Relaxed structures: F-43m AlP(110) on Pnma SrIn2O4(001)

3 cells of AlP(110) on 2 of SrIn2O4(001), with [1-1-2] along [010]; the film is strained by +3.9% and −2.1% in the plane and −0.1% along its normal. The learned potential PET-MAD placed the film on the substrate, for up to three pairs of terminations. DFT then relaxed up to 6 Å on each side of the interface, with the rest of the substrate held and the rest of the film rigid, and the same atoms of each slab alone.

The strained slab of F-43m AlP(110) alone (30 Al and 30 P atoms), relaxed in r2SCAN+rVV10:
60
Lattice="6.5497 0 0 0 9.8291 0 0 0 30.72" pbc="T T F"
P 0.064 2.214 6.516
P 4.431 5.49 6.516
P 2.247 8.767 6.516
Al 2.057 1.195 7.106
Al 6.424 4.471 7.107
Al 4.24 7.747 7.107
Al 5.648 1.44 8.53
Al 3.465 4.717 8.53
Al 1.282 7.993 8.53
P 3.452 2.297 8.617
P 1.269 5.574 8.618
P 5.635 8.85 8.618
P 0.157 2.272 10.52
P 4.524 5.549 10.52
P 2.341 8.825 10.521
Al 2.365 1.42 10.557
Al 0.182 4.696 10.557
Al 4.548 7.973 10.557
Al 5.646 1.431 12.469
P 3.45 2.289 12.469
Al 3.462 4.707 12.469
P 1.267 5.565 12.469
Al 1.279 7.983 12.469
P 5.634 8.841 12.469
Al 2.371 1.431 14.398
P 0.176 2.289 14.398
Al 0.188 4.707 14.398
P 4.542 5.565 14.398
Al 4.554 7.983 14.398
P 2.359 8.841 14.398
Al 5.646 1.431 16.327
P 3.45 2.289 16.327
Al 3.462 4.707 16.327
P 1.267 5.565 16.327
Al 1.279 7.983 16.327
P 5.634 8.841 16.327
Al 2.371 1.431 18.256
P 0.176 2.289 18.256
Al 0.188 4.707 18.256
P 4.542 5.565 18.256
Al 4.554 7.983 18.256
P 2.359 8.841 18.256
Al 5.638 1.419 20.161
P 3.435 2.274 20.198
Al 3.454 4.695 20.161
P 1.251 5.55 20.198
Al 1.271 7.972 20.161
P 5.618 8.826 20.198
P 0.174 2.295 22.098
P 4.541 5.571 22.098
P 2.357 8.847 22.098
Al 2.366 1.438 22.183
Al 0.183 4.714 22.183
Al 4.55 7.99 22.183
Al 5.321 1.189 23.601
Al 3.138 4.465 23.601
Al 0.955 7.742 23.601
P 3.337 2.214 24.197
P 1.153 5.491 24.197
P 5.52 8.767 24.197
